Relaxed point defects in NaSiSe2 (P-1)

Each is one defect in a periodic cell, named by the atoms that it adds and removes. Nearby atoms may have rearranged, and its site needn't be the most stable one. Unless it was free, the lattice is the bulk crystal's, which may come from another functional.

One interstitial Si atom (Na12Se24Si13, charge -3, atomic moments summing to 0.4 μB), loosely relaxed in r2SCAN+rVV10:
49
Lattice="-4.0706 8.5415 -0.0037 -2.2789 -2.7297 -10.2696 -10.0712 -8.5343 0.0034" pbc="T T T"
Na -6.371 5.7 -10.24
Si -11.294 -8.107 -9.854
Si -10.328 -6.01 -9.868
Si -8.604 0.763 -9.749
Se -5.595 2.936 -9.68
Se -8.195 -5.378 -9.549
Se -14.066 -1.496 -9.201
Se -7.116 -0.986 -9.234
Na -11.825 0.386 -8.564
Na -4.467 0.522 -8.567
Si -11.581 -6.687 -8.031
Se -10.388 -2.172 -7.713
Se -9.25 1.823 -7.731
Se -3.268 -1.973 -7.619
Se -13.344 -5.64 -7.311
Si -8.311 -1.551 -7.276
Si -11.198 -9.997 -7.198
Na -6.676 3.733 -7.066
Na -9.354 -4.875 -6.95
Si -10.751 -7.921 -6.249
Se -7.008 -3.113 -6.196
Si -8.097 0.467 -6.184
Se -6.003 1.159 -5.993
Se -8.581 -7.52 -5.889
Se -14.201 -3.084 -5.914
Na -11.638 -1.519 -5.09
Na -4.617 -1.252 -5.141
Se -10.316 -3.959 -4.362
Se -7.547 4.696 -4.37
Se -2.042 0.603 -4.261
Se -9.276 0.352 -4.161
Si -8.159 -3.385 -4.096
Si -5.475 5.417 -4.06
Na -9.31 -6.482 -3.276
Na -6.746 2.09 -3.305
Se -6.904 -4.905 -3.111
Si -8.012 -1.317 -3.027
Si -1.043 -1.093 -3.045
Se -13.04 -0.771 -2.564
Se -5.919 -0.64 -2.624
Se -4.353 3.976 -2.596
Na -4.88 -3.279 -1.871
Na -11.6 -3.304 -1.756
Se -9.211 -1.634 -1.062
Se -2.348 -1.596 -1.117
Se -10.775 -5.97 -0.869
Se -7.999 2.716 -0.713
Si -5.06 5.089 -0.632
Na -7.009 -0.007 -0.049

One interstitial Se atom (Na12Se25Si12, charge +2), loosely relaxed in r2SCAN+rVV10:
49
Lattice="-4.0706 8.5415 -0.0037 -2.2789 -2.7297 -10.2696 -10.0712 -8.5343 0.0034" pbc="T T T"
Si -11.612 -7.774 -9.763
Si -8.46 0.774 -9.823
Se -8.51 -5.579 -9.722
Se -5.517 3.144 -9.568
Se -14.317 -1.084 -9.241
Se -7.075 -1.011 -9.165
Na -11.881 0.405 -8.528
Na -4.675 0.562 -8.43
Se -9.335 1.813 -7.88
Se -12.226 -6.655 -7.752
Se -10.493 -2.11 -7.838
Se -3.445 -2.042 -7.572
Si -8.426 -1.588 -7.287
Si -11.377 -10.077 -7.227
Na -9.824 -4.865 -7.155
Na -7.01 3.721 -7.178
Si -11.052 -8 -6.244
Se -14.202 -3.246 -6.209
Se -7.197 -3.216 -6.157
Si -8.326 0.474 -6.237
Se -8.972 -7.347 -5.954
Se -6.231 1.267 -5.823
Na -11.895 -1.413 -5.247
Na -4.846 -1.32 -5.2
Se -10.61 -3.888 -4.444
Se -9.658 0.418 -4.329
Se -2.326 0.509 -4.269
Se -7.344 4.419 -4.313
Si -8.526 -3.215 -4.201
Si -5.26 5.358 -4.18
Se -6.765 2.127 -3.407
Na -9.705 -6.345 -3.247
Si -8.35 -1.141 -3.182
Si -1.063 -1.104 -3.139
Se -6.196 -0.555 -2.75
Se -7.314 -4.511 -2.676
Se -13.142 -0.529 -2.637
Se -4.006 4.237 -2.598
Na -4.05 1.41 -1.969
Na -4.734 -3.227 -1.87
Na -11.696 -2.996 -1.815
Se -2.306 -1.636 -1.209
Se -9.354 -1.577 -1.13
Se -7.788 2.701 -0.926
Se -11.085 -5.688 -0.701
Si -7.989 -3.466 -0.657
Si -4.87 5.176 -0.598
Na -7.068 -0.079 -0.051
Na -0.15 0.065 -0.014

One interstitial Se atom (Na12Se25Si12, charge -2), relaxed in r2SCAN+rVV10:
49
Lattice="-4.0706 8.5415 -0.0037 -2.2789 -2.7297 -10.2696 -10.0712 -8.5343 0.0034" pbc="T T T"
Na -9.207 -2.762 -10.243
Si -7.909 3.109 -9.99
Si -11.565 -7.787 -9.772
Se -8.512 -5.613 -9.629
Si -8.564 0.865 -9.513
Se -5.736 3.283 -9.489
Se -14.211 -1.059 -9.375
Se -7.075 -0.981 -9.084
Se -5.442 -4.316 -8.905
Na -11.746 0.331 -8.514
Na -4.727 0.657 -8.426
Se -12.1 -6.671 -7.756
Se -3.296 -1.899 -7.664
Se -10.312 -2.202 -7.648
Si -11.226 -10.08 -7.341
Se -9.307 1.533 -7.333
Si -8.204 -1.696 -7.128
Na -9.696 -4.909 -7.03
Na -7.115 3.754 -6.979
Se -14.101 -3.274 -6.444
Si -10.89 -8.056 -6.287
Se -8.796 -7.406 -5.979
Se -7.05 -3.436 -6.034
Si -7.959 0.286 -5.982
Se -5.918 1.129 -5.844
Na -11.697 -1.45 -5.181
Na -4.499 -1.346 -5.08
Se -10.461 -3.932 -4.303
Se -2.022 0.43 -4.329
Se -7.297 4.675 -4.336
Si -5.084 5.129 -4.319
Si -8.356 -3.279 -4.092
Se -9.257 0.434 -4.044
Si -4.828 7.223 -3.332
Na -9.666 -6.455 -3.224
Se -3.859 3.642 -3.24
Na -6.339 2.189 -3.121
Si -8.062 -1.238 -3.016
Se -7.205 -4.621 -2.554
Se -5.953 -0.728 -2.577
Se -12.887 -0.625 -2.648
Na -12.068 -3.222 -1.779
Na -4.544 -3.195 -1.724
Se -2.215 -1.421 -1.567
Se -9.312 -1.69 -1.096
Se -11.065 -5.669 -0.666
Si -7.945 -3.513 -0.587
Se -7.848 2.765 -0.609
Na -0.183 0.13 -0.108

One interstitial Se atom (Na12Se25Si12, charge -4), loosely relaxed in r2SCAN+rVV10:
49
Lattice="-4.0706 8.5415 -0.0037 -2.2789 -2.7297 -10.2696 -10.0712 -8.5343 0.0034" pbc="T T T"
Si -8.501 0.932 -9.771
Si -11.45 -7.674 -9.576
Se -8.434 -5.246 -9.507
Se -5.391 3.09 -9.544
Se -7.194 -0.921 -9.311
Se -14.104 -0.79 -9.133
Na -4.661 0.427 -8.562
Na -11.693 0.575 -8.592
Se -3.441 -2.254 -8.164
Se -10.547 -2.021 -7.794
Se -9.165 1.972 -7.785
Se -12.244 -6.569 -7.579
Si -8.32 -1.73 -7.328
Na -6.737 3.617 -6.997
Na -9.582 -4.727 -6.93
Si -2.097 -1.482 -6.555
Si -8.102 0.364 -6.361
Na -5.633 -2.348 -6.321
Si -11.066 -7.977 -6.128
Se -8.91 -7.503 -6.067
Se -14.558 -3.045 -6.017
Se -5.982 0.928 -6.03
Se -6.932 -4.635 -5.48
Na -11.746 -1.47 -5.245
Se -3.565 -1.316 -4.855
Se -10.383 -3.901 -4.275
Se -9.282 0.346 -4.298
Se -7.431 4.055 -4.176
Si -5.818 5.612 -4.103
Si -8.182 -3.508 -4.046
Se -11.721 -7.446 -3.863
Na -9.086 -6.438 -3.308
Si -8.021 -1.294 -3.213
Na -5.997 1.987 -3.145
Si -0.942 -0.981 -3.018
Se -12.88 -0.721 -2.642
Se -5.999 -0.686 -2.569
Se -4.218 4.245 -2.512
Se -7.191 -4.518 -2.163
Na -4.613 -3.091 -1.904
Na -11.697 -3.198 -1.799
Se -9.29 -1.583 -1.219
Se -2.119 -1.412 -1.029
Se -10.793 -5.623 -0.681
Se -7.904 2.94 -0.745
Si -4.848 5.233 -0.547
Si -7.914 -3.288 -0.353
Na -13.651 0.147 -0.075
Na -7.18 0.163 -0.079

One interstitial Se atom (Na12Se25Si12, charge +1, atomic moments summing to 0.6 μB), relaxed in r2SCAN+rVV10:
49
Lattice="-4.0706 8.5415 -0.0037 -2.2789 -2.7297 -10.2696 -10.0712 -8.5343 0.0034" pbc="T T T"
Si -11.585 -7.771 -9.764
Si -8.588 0.831 -9.772
Se -8.56 -5.456 -9.703
Se -5.507 3.107 -9.584
Se -7.206 -1.03 -9.261
Se -14.27 -1.061 -9.219
Na -4.709 0.421 -8.536
Na -11.84 0.507 -8.496
Se -12.269 -6.692 -7.759
Se -10.562 -2.107 -7.796
Se -9.279 1.883 -7.758
Se -3.395 -2.136 -7.602
Si -8.475 -1.593 -7.314
Si -11.358 -10.096 -7.225
Na -9.887 -4.845 -7.15
Na -6.838 3.628 -7.091
Si -8.19 0.453 -6.28
Si -11.076 -8.012 -6.242
Se -7.246 -3.255 -6.194
Se -14.169 -3.23 -6.166
Se -6.058 1.037 -6.086
Se -9.002 -7.33 -5.958
Na -11.855 -1.374 -5.233
Na -4.847 -1.45 -5.237
Se -10.616 -3.894 -4.422
Se -9.567 0.427 -4.368
Se -2.331 0.497 -4.27
Se -7.316 4.369 -4.266
Si -8.525 -3.218 -4.208
Si -5.274 5.35 -4.15
Se -6.665 2.074 -3.37
Na -9.683 -6.341 -3.261
Si -8.336 -1.139 -3.208
Si -1.056 -1.103 -3.131
Se -6.185 -0.577 -2.77
Se -7.306 -4.496 -2.661
Se -13.125 -0.517 -2.652
Se -4.003 4.267 -2.558
Na -4.137 1.456 -2.003
Na -4.735 -3.165 -1.854
Na -11.703 -2.999 -1.807
Se -9.377 -1.569 -1.165
Se -2.294 -1.585 -1.192
Se -11.031 -5.71 -0.729
Se -8.027 2.876 -0.694
Si -7.99 -3.427 -0.648
Si -4.915 5.172 -0.565
Na -7.208 0.073 -0.107
Na -0.081 0.044 -0.019

One interstitial Se atom (Na12Se25Si12, charge -1, atomic moments summing to 0.6 μB), relaxed in r2SCAN+rVV10:
49
Lattice="-4.0706 8.5415 -0.0037 -2.2789 -2.7297 -10.2696 -10.0712 -8.5343 0.0034" pbc="T T T"
Si -7.72 2.943 -10.019
Si -11.542 -7.77 -9.751
Se -8.457 -5.585 -9.652
Si -8.528 0.731 -9.616
Se -5.58 3.237 -9.548
Se -14.22 -1.069 -9.324
Se -7.059 -1.068 -9.108
Se -5.167 -4.595 -8.624
Na -11.829 0.298 -8.568
Na -4.692 0.621 -8.484
Se -12.116 -6.654 -7.736
Se -10.338 -2.183 -7.659
Se -3.307 -1.886 -7.684
Se -9.422 1.419 -7.479
Si -11.246 -10.056 -7.29
Na -9.704 -4.903 -7.059
Si -8.238 -1.67 -7.148
Na -6.754 3.849 -6.971
Se -14.128 -3.227 -6.311
Si -10.932 -8.03 -6.237
Se -8.827 -7.395 -5.975
Se -7.068 -3.368 -6.032
Si -7.973 0.341 -6.021
Se -5.944 1.186 -5.932
Na -11.723 -1.418 -5.172
Na -4.557 -1.327 -5.128
Se -7.372 4.703 -4.356
Se -10.481 -3.919 -4.337
Se -2.091 0.465 -4.269
Si -5.175 5.171 -4.202
Si -8.387 -3.261 -4.091
Se -9.27 0.469 -4.089
Na -9.673 -6.438 -3.242
Na -6.408 2.183 -3.2
Si -4.914 7.274 -3.232
Si -8.073 -1.214 -3.037
Se -3.985 3.712 -3.05
Se -7.224 -4.604 -2.566
Se -5.964 -0.697 -2.62
Se -12.944 -0.611 -2.63
Na -11.978 -3.207 -1.835
Na -4.592 -3.225 -1.822
Se -2.261 -1.459 -1.392
Se -9.302 -1.669 -1.1
Se -11.01 -5.659 -0.688
Se -7.856 2.734 -0.681
Si -7.917 -3.49 -0.586
Na -0.114 0.132 -0.099
Na -6.975 -0.049 0

One interstitial Se atom (Na12Se25Si12, charge -3, atomic moments summing to 0.6 μB), loosely relaxed in r2SCAN+rVV10:
49
Lattice="-4.0706 8.5415 -0.0037 -2.2789 -2.7297 -10.2696 -10.0712 -8.5343 0.0034" pbc="T T T"
Si -8.495 0.9 -9.776
Si -11.474 -7.691 -9.595
Se -5.371 3.06 -9.584
Se -8.461 -5.272 -9.508
Se -7.191 -0.945 -9.289
Se -14.146 -0.807 -9.072
Na -4.657 0.409 -8.562
Na -11.714 0.579 -8.589
Se -3.451 -2.287 -8.094
Se -10.552 -2.006 -7.803
Se -9.171 1.981 -7.822
Se -12.257 -6.599 -7.592
Si -8.339 -1.712 -7.305
Na -6.733 3.613 -7.043
Na -9.582 -4.722 -6.945
Si -2.004 -1.528 -6.576
Si -8.117 0.393 -6.364
Si -11.04 -7.994 -6.187
Na -5.677 -2.186 -6.224
Se -8.907 -7.479 -6.033
Se -14.474 -3.097 -6.025
Se -5.995 0.995 -6.024
Se -6.872 -4.592 -5.508
Na -11.687 -1.437 -5.236
Se -3.461 -1.335 -4.789
Se -10.363 -3.904 -4.299
Se -9.262 0.381 -4.282
Se -7.475 4.362 -4.224
Si -8.158 -3.511 -4.067
Si -5.527 5.499 -4.006
Se -11.821 -7.526 -3.926
Na -9.209 -6.403 -3.251
Si -8.009 -1.297 -3.221
Na -6.376 1.999 -3.214
Si -0.905 -0.984 -3.014
Se -12.865 -0.692 -2.636
Se -5.983 -0.663 -2.607
Se -4.21 4.128 -2.522
Se -7.192 -4.54 -2.182
Na -11.662 -3.211 -1.821
Na -4.655 -3.041 -1.772
Se -9.282 -1.588 -1.231
Se -2.103 -1.442 -1.053
Se -7.902 2.938 -0.773
Se -10.817 -5.671 -0.69
Si -4.849 5.21 -0.542
Si -7.929 -3.31 -0.378
Na -13.677 0.129 -0.053
Na -7.159 0.134 -0.086

Na in place of one Si atom (Na13Se24Si11, charge +1), relaxed in r2SCAN+rVV10:
48
Lattice="-4.0706 8.5415 -0.0037 -2.2789 -2.7297 -10.2696 -10.0712 -8.5343 0.0034" pbc="T T T"
Si -11.321 -8.049 -9.778
Si -8.416 0.781 -9.714
Se -5.371 2.989 -9.571
Se -7.114 -1.139 -9.209
Se -14.073 -1.329 -9.127
Na -12.714 -4.173 -8.873
Na -11.658 0.306 -8.51
Na -4.596 0.361 -8.495
Se -11.923 -6.827 -7.839
Se -9.108 1.842 -7.733
Se -10.353 -2.203 -7.635
Se -3.275 -2.112 -7.614
Si -15.306 -1.668 -7.163
Si -8.246 -1.571 -7.191
Na -6.728 3.633 -7.046
Na -9.485 -4.83 -6.787
Si -10.853 -8.136 -6.176
Si -7.945 0.502 -6.199
Se -14.084 -3.321 -6.058
Se -8.754 -7.44 -5.991
Se -7.08 -3.165 -5.917
Se -5.825 1.099 -5.942
Na -11.574 -1.361 -5.04
Na -4.631 -1.369 -5.033
Se -7.408 4.594 -4.367
Se -9.231 0.605 -4.296
Se -10.472 -3.935 -4.246
Se -2.11 0.52 -4.248
Si -5.322 5.26 -4.083
Si -8.429 -3.131 -3.931
Na -9.501 -6.494 -3.259
Na -6.567 2.071 -3.211
Si -5.019 7.352 -3.116
Si -8.265 -1.027 -2.886
Se -7.121 -4.654 -2.627
Se -13.005 -0.684 -2.613
Se -4.108 3.957 -2.565
Se -6.084 -0.701 -2.433
Na -4.614 -3.124 -1.916
Na -11.509 -3.084 -1.72
Se -9.753 -0.721 -1.249
Se -2.142 -1.674 -1.134
Se -10.788 -5.833 -0.712
Se -7.906 2.989 -0.674
Si -4.787 5.059 -0.596
Se -7.561 -3.811 -0.433
Na -7.3 0.26 -0.09
Na -4.051 8.464 -0.004

Na in place of one Si atom (Na13Se24Si11, charge +3), relaxed in r2SCAN+rVV10:
48
Lattice="-4.0706 8.5415 -0.0037 -2.2789 -2.7297 -10.2696 -10.0712 -8.5343 0.0034" pbc="T T T"
Na -8.879 -3.291 -10.084
Si -8.423 0.415 -9.78
Si -11.439 -7.97 -9.697
Se -5.63 2.787 -9.598
Se -14.149 -1.256 -9.158
Se -7.028 -1.334 -9.146
Na -12.676 -4.01 -8.753
Na -4.594 0.286 -8.559
Na -11.742 0.256 -8.488
Se -9.197 1.637 -7.956
Se -12.071 -6.81 -7.749
Se -10.315 -2.271 -7.68
Se -3.298 -2.134 -7.628
Si -15.34 -1.64 -7.172
Si -8.247 -1.644 -7.117
Na -6.864 3.63 -7.115
Na -9.628 -4.78 -6.522
Si -7.945 0.487 -6.305
Si -10.913 -8.12 -6.146
Se -14.075 -3.286 -6.117
Se -5.839 1.105 -6.127
Se -8.82 -7.389 -5.989
Se -7.098 -3.097 -5.697
Na -11.658 -1.279 -5.077
Na -4.56 -1.335 -5.126
Se -9.148 0.758 -4.367
Se -7.393 4.554 -4.412
Se -2.126 0.5 -4.19
Si -5.311 5.252 -4.155
Se -10.48 -3.666 -4.058
Si -8.443 -2.906 -3.729
Na -6.289 2.08 -3.48
Na -9.549 -6.428 -3.247
Si -5.024 7.313 -3.109
Si -7.993 -0.687 -2.925
Se -4.103 3.889 -2.684
Se -13.031 -0.654 -2.548
Se -5.803 -0.575 -2.548
Se -7.211 -4.458 -2.441
Na -4.658 -3.2 -2.076
Na -11.805 -3.18 -1.667
Se -2.246 -1.828 -1.189
Se -9.075 0.261 -1.025
Se -7.938 2.456 -0.949
Se -10.822 -5.793 -0.717
Si -4.943 4.869 -0.73
Se -7.745 -3.605 -0.283
Na -0.134 -0.101 -0.002

Na in place of one Si atom (Na13Se24Si11, charge -1), relaxed in r2SCAN+rVV10:
48
Lattice="-4.0706 8.5415 -0.0037 -2.2789 -2.7297 -10.2696 -10.0712 -8.5343 0.0034" pbc="T T T"
Na -16.289 -2.645 -10.168
Si -8.539 0.788 -9.814
Se -5.446 3 -9.558
Se -9.362 -6.159 -9.507
Se -7.166 -1.059 -9.397
Si -11.017 -7.646 -9.177
Se -14.064 -1.196 -8.813
Na -4.581 0.361 -8.568
Na -11.664 0.451 -8.33
Se -9.125 1.913 -7.821
Se -10.427 -2.065 -7.672
Se -3.321 -2.129 -7.584
Se -12.252 -6.834 -7.352
Si -8.299 -1.507 -7.397
Na -9.856 -4.889 -6.955
Si -15.377 -1.64 -6.97
Na -6.724 3.676 -6.988
Se -7.1 -3.172 -6.4
Si -7.953 0.528 -6.346
Se -5.839 1.11 -6.024
Si -11.037 -8.13 -5.882
Se -14.165 -3.339 -5.937
Se -8.935 -7.454 -5.781
Na -4.747 -1.425 -5.075
Na -11.602 -1.35 -4.987
Se -9.206 0.617 -4.437
Se -10.384 -3.902 -4.308
Si -8.222 -3.226 -4.325
Se -7.464 4.638 -4.264
Se -2.272 0.529 -3.956
Si -5.379 5.308 -4.001
Se -6.875 -4.736 -3.367
Na -9.264 -6.369 -3.15
Si -8.196 -1.098 -3.195
Na -6.665 2.075 -3.229
Si -5.141 7.374 -2.949
Se -6.069 -0.66 -2.538
Se -13.111 -0.65 -2.509
Se -4.179 3.988 -2.496
Na -4.929 -3.22 -1.818
Na -11.7 -3.069 -1.763
Na -8.519 -3.516 -1.496
Se -9.674 -1 -1.502
Se -2.255 -1.658 -0.996
Se -8.036 2.888 -0.682
Se -10.294 -5.392 -0.469
Si -4.881 5.095 -0.529
Na -7.454 0.021 -0.095

Na in place of one Si atom (Na13Se24Si11, charge -3), relaxed in r2SCAN+rVV10:
48
Lattice="-4.0706 8.5415 -0.0037 -2.2789 -2.7297 -10.2696 -10.0712 -8.5343 0.0034" pbc="T T T"
Na -9.333 -2.785 -10.252
Na -6.367 5.772 -10.228
Si -11.385 -7.862 -9.801
Si -8.557 0.776 -9.717
Se -5.487 2.998 -9.582
Se -7.893 -5.121 -9.348
Se -7.133 -1.024 -9.231
Se -14.205 -1.324 -9.045
Na -11.903 0.689 -8.565
Na -4.625 0.392 -8.465
Se -10.463 -1.976 -7.683
Se -9.192 1.876 -7.722
Se -12.222 -6.809 -7.621
Se -3.409 -2.176 -7.591
Si -8.334 -1.536 -7.269
Na -9.655 -4.872 -7.159
Si -15.427 -1.657 -7.147
Na -6.807 3.645 -7.011
Si -8.005 0.509 -6.247
Si -11.096 -8.119 -6.136
Se -7.158 -3.154 -6.147
Se -14.23 -3.346 -6.013
Se -5.883 1.15 -5.953
Se -8.993 -7.466 -5.888
Na -11.678 -1.359 -5.103
Na -4.785 -1.445 -5.094
Se -10.499 -3.914 -4.385
Se -9.293 0.592 -4.326
Se -7.506 4.616 -4.26
Si -8.367 -3.241 -4.106
Se -2.275 0.456 -4.126
Si -5.406 5.285 -4.051
Na -9.494 -6.366 -3.162
Na -6.687 2.052 -3.211
Si -8.285 -1.129 -3.063
Se -7.081 -4.72 -3.029
Si -5.112 7.355 -3.041
Se -13.078 -0.695 -2.583
Se -6.115 -0.696 -2.639
Se -4.226 3.967 -2.522
Na -11.555 -3.2 -1.733
Na -4.738 -3.186 -1.697
Se -9.582 -1.1 -1.234
Se -2.251 -1.654 -1.087
Na -7.629 -3.104 -0.736
Se -7.96 2.767 -0.675
Se -10.972 -5.901 -0.626
Si -4.928 5.071 -0.544

Na in place of one Si atom (Na13Se24Si11, charge -2, atomic moments summing to 0.5 μB), relaxed in r2SCAN+rVV10:
48
Lattice="-4.0706 8.5415 -0.0037 -2.2789 -2.7297 -10.2696 -10.0712 -8.5343 0.0034" pbc="T T T"
Na -16.274 -2.619 -10.213
Si -8.542 0.772 -9.805
Se -5.486 3 -9.571
Se -9.35 -6.165 -9.463
Se -7.128 -1.04 -9.363
Si -11.005 -7.699 -8.984
Se -13.883 -1.543 -8.967
Na -4.494 0.448 -8.511
Na -11.732 0.38 -8.369
Se -9.157 1.893 -7.815
Se -10.386 -2.065 -7.664
Se -3.278 -2.077 -7.635
Si -8.266 -1.499 -7.369
Se -12.38 -6.492 -7.206
Si -15.279 -1.556 -7.172
Na -6.713 3.733 -6.996
Na -9.883 -4.871 -6.935
Se -7.07 -3.147 -6.34
Si -7.961 0.541 -6.329
Si -11.095 -8.025 -6.098
Se -5.855 1.15 -6.01
Se -14.19 -3.273 -5.938
Se -8.962 -7.43 -5.834
Na -4.658 -1.376 -5.09
Na -11.698 -1.371 -5.046
Se -9.221 0.593 -4.418
Se -10.388 -3.87 -4.281
Si -8.22 -3.23 -4.278
Se -7.494 4.632 -4.273
Se -2.272 0.476 -4.048
Si -5.402 5.315 -4.029
Se -6.907 -4.771 -3.327
Na -9.336 -6.388 -3.171
Si -8.185 -1.109 -3.165
Na -6.669 2.077 -3.231
Si -5.157 7.371 -2.992
Se -13.121 -0.664 -2.542
Se -6.048 -0.666 -2.548
Se -4.205 3.987 -2.512
Na -4.971 -3.268 -1.776
Na -11.696 -3.076 -1.718
Se -9.644 -1.007 -1.464
Na -8.546 -3.57 -1.418
Se -2.273 -1.659 -1.021
Se -8.018 2.821 -0.677
Si -4.913 5.09 -0.548
Se -10.265 -5.411 -0.374
Na -7.381 -0.116 -0.041

Na in place of one Se atom (Na13Se23Si12, charge +3), relaxed in r2SCAN+rVV10:
48
Lattice="-4.0706 8.5415 -0.0037 -2.2789 -2.7297 -10.2696 -10.0712 -8.5343 0.0034" pbc="T T T"
Se -5.441 3.199 -9.813
Si -11.562 -7.798 -9.656
Si -8.421 0.706 -9.706
Se -8.502 -5.608 -9.524
Se -14.212 -1.066 -9.133
Se -7.019 -1.078 -9.121
Na -4.702 0.62 -8.426
Na -11.738 0.443 -8.302
Se -10.368 -2.125 -7.772
Se -9.204 1.813 -7.765
Se -3.418 -2.132 -7.695
Se -12.163 -6.755 -7.621
Na -6.874 3.672 -7.273
Si -11.39 -10.205 -7.212
Si -8.301 -1.587 -7.203
Na -9.777 -4.943 -7.001
Se -14.112 -3.382 -6.287
Si -8.048 0.513 -6.192
Si -11.127 -8.188 -6.084
Se -7.142 -3.313 -6.092
Se -6.012 1.346 -5.905
Se -9.055 -7.588 -5.567
Na -4.961 -1.289 -5.365
Na -11.647 -1.455 -5.33
Se -10.55 -3.867 -4.382
Se -2.547 0.447 -4.234
Se -9.334 0.458 -4.184
Se -7.357 5.031 -4.247
Si -5.028 5.233 -4.241
Si -8.431 -3.256 -4.131
Si -2.142 -1.615 -3.368
Na -9.98 -6.333 -3.187
Na -6.484 2.079 -3.176
Si -8.077 -1.212 -3.098
Se -5.96 -0.727 -2.688
Se -4.093 3.928 -2.624
Se -7.324 -4.593 -2.522
Na -11.567 -3.275 -1.778
Na -4.784 -3.222 -1.675
Na -10.197 1.349 -1.35
Se -2.308 -1.691 -1.097
Se -9.265 -1.603 -1.103
Se -7.821 2.783 -0.74
Se -11.004 -5.792 -0.589
Si -4.873 5.056 -0.648
Si -7.938 -3.482 -0.499
Na -6.827 -0.085 -0.012
Na -0.195 0.037 -0.029

Na in place of one Se atom (Na13Se23Si12, charge -1), relaxed in r2SCAN+rVV10:
48
Lattice="-4.0706 8.5415 -0.0037 -2.2789 -2.7297 -10.2696 -10.0712 -8.5343 0.0034" pbc="T T T"
Si -8.557 0.821 -9.77
Si -11.563 -7.737 -9.635
Se -5.527 3.102 -9.648
Se -8.525 -5.451 -9.435
Se -7.092 -0.905 -9.402
Se -14.241 -1.038 -9.102
Na -4.743 0.491 -8.47
Na -11.73 0.444 -8.439
Se -10.283 -1.985 -7.674
Se -9.118 1.792 -7.678
Se -12.283 -6.703 -7.613
Se -3.403 -2.074 -7.625
Si -8.006 -1.826 -7.342
Si -11.369 -10.073 -7.147
Na -10.089 -4.74 -6.993
Na -6.677 3.664 -7.048
Na -6.425 -4.27 -6.57
Si -7.913 0.275 -6.262
Si -11.055 -8.005 -6.115
Se -14.239 -3.224 -6.066
Se -8.956 -7.346 -5.911
Se -5.885 1.179 -5.921
Na -11.608 -1.375 -5.15
Na -4.513 -1.161 -5.028
Se -10.491 -3.9 -4.263
Si -8.215 -3.514 -4.268
Se -9.21 0.339 -4.277
Se -7.582 4.677 -4.346
Se -2.233 0.63 -4.13
Si -5.477 5.373 -4.11
Na -9.595 -6.355 -3.152
Si -8.046 -1.419 -3.183
Na -6.757 2.052 -3.228
Si -1.074 -1.099 -3.078
Se -5.995 -0.706 -2.608
Se -13.102 -0.631 -2.637
Se -4.339 4.049 -2.569
Se -7.254 -4.615 -2.338
Na -11.748 -3.161 -1.821
Na -4.763 -3.145 -1.731
Se -9.28 -1.659 -1.152
Se -2.295 -1.521 -1.13
Se -8.017 2.86 -0.684
Se -10.972 -5.718 -0.61
Si -5 5.184 -0.576
Si -7.93 -3.431 -0.448
Na -10.088 -8.475 0.003
Na -7.099 0.049 -0.028

Na in place of one Se atom (Na13Se23Si12, charge -3), relaxed in r2SCAN+rVV10:
48
Lattice="-4.0706 8.5415 -0.0037 -2.2789 -2.7297 -10.2696 -10.0712 -8.5343 0.0034" pbc="T T T"
Na -9.405 -2.791 -10.217
Si -11.504 -7.725 -9.753
Si -8.422 0.67 -9.812
Se -5.469 3.09 -9.669
Se -8.481 -5.68 -9.599
Se -7.082 -1.196 -9.177
Se -14.204 -1.111 -9.19
Na -11.732 0.396 -8.481
Na -4.608 0.519 -8.502
Se -12.207 -6.645 -7.952
Se -9.128 1.804 -7.871
Se -10.415 -2.139 -7.703
Se -3.326 -2.011 -7.593
Si -11.256 -10.092 -7.186
Na -10.02 -4.974 -7.164
Si -8.319 -1.555 -7.212
Na -6.765 3.703 -7.071
Se -14.256 -3.429 -6.194
Si -8.099 0.51 -6.228
Se -7.199 -3.175 -5.953
Se -5.954 1.117 -5.981
Se -8.85 -7.235 -5.755
Si -10.643 -8.594 -5.507
Na -11.691 -1.306 -5.329
Na -4.704 -1.349 -5.025
Se -10.64 -3.745 -4.36
Se -9.306 0.504 -4.385
Se -7.421 4.686 -4.311
Se -2.359 0.521 -4.14
Si -5.323 5.45 -4.092
Si -8.494 -3.26 -3.974
Na -10.337 -6.256 -3.395
Si -14.679 -0.952 -3.386
Na -6.843 1.94 -3.311
Se -7.224 -4.882 -2.763
Na -11.633 0.809 -2.837
Se -4.181 4.058 -2.596
Se -6.211 -0.833 -2.48
Si -8.256 -1.767 -2.209
Na -4.655 -3.265 -1.781
Na -11.566 -3.156 -1.608
Se -9.948 -0.747 -1.141
Si -7.796 -3.612 -0.767
Se -2.421 -1.849 -0.82
Se -10.907 -5.857 -0.726
Se -7.892 2.681 -0.705
Si -4.952 5.11 -0.59
Na -0.28 -0.095 -0.049

Na in place of one Se atom (Na13Se23Si12, charge +2, atomic moments summing to 0.5 μB), relaxed in r2SCAN+rVV10:
48
Lattice="-4.0706 8.5415 -0.0037 -2.2789 -2.7297 -10.2696 -10.0712 -8.5343 0.0034" pbc="T T T"
Na -2.474 -2.771 -10.171
Si -11.467 -7.837 -9.66
Si -8.462 0.704 -9.719
Se -5.418 3.143 -9.721
Se -8.466 -5.578 -9.562
Se -14.158 -1.119 -9.118
Se -7.053 -1.102 -9.146
Na -11.686 0.439 -8.438
Na -4.665 0.506 -8.428
Se -10.393 -2.128 -7.778
Se -12.119 -6.734 -7.659
Se -9.148 1.815 -7.722
Se -3.387 -2.116 -7.622
Si -15.421 -1.648 -7.188
Si -8.317 -1.602 -7.222
Na -6.775 3.63 -7.091
Na -9.765 -4.892 -7.01
Si -7.994 0.466 -6.203
Si -11.153 -8.154 -6.082
Se -14.192 -3.327 -6.123
Se -7.169 -3.327 -6.098
Se -5.908 1.125 -5.912
Se -9.091 -7.493 -5.451
Na -11.824 -1.48 -5.457
Na -4.841 -1.54 -5.189
Se -10.566 -3.708 -4.363
Se -7.47 4.554 -4.355
Se -2.589 0.375 -4.267
Se -9.235 0.516 -4.168
Si -5.392 5.251 -4.155
Si -8.419 -3.194 -4.12
Na -10.744 -6.234 -3.354
Na -6.506 2.075 -3.182
Si -8.052 -1.174 -3.051
Si -1.28 -1.178 -3.12
Na -11.686 1.166 -2.731
Se -7.278 -4.534 -2.569
Se -5.94 -0.715 -2.618
Se -4.148 4.03 -2.603
Na -4.687 -3.26 -1.814
Na -11.596 -3.277 -1.716
Se -2.279 -1.701 -1.092
Se -9.265 -1.615 -1.079
Se -7.878 2.76 -0.694
Se -10.912 -5.853 -0.593
Si -4.869 5.055 -0.588
Si -7.906 -3.475 -0.521
Na -6.948 -0.028 -0.03
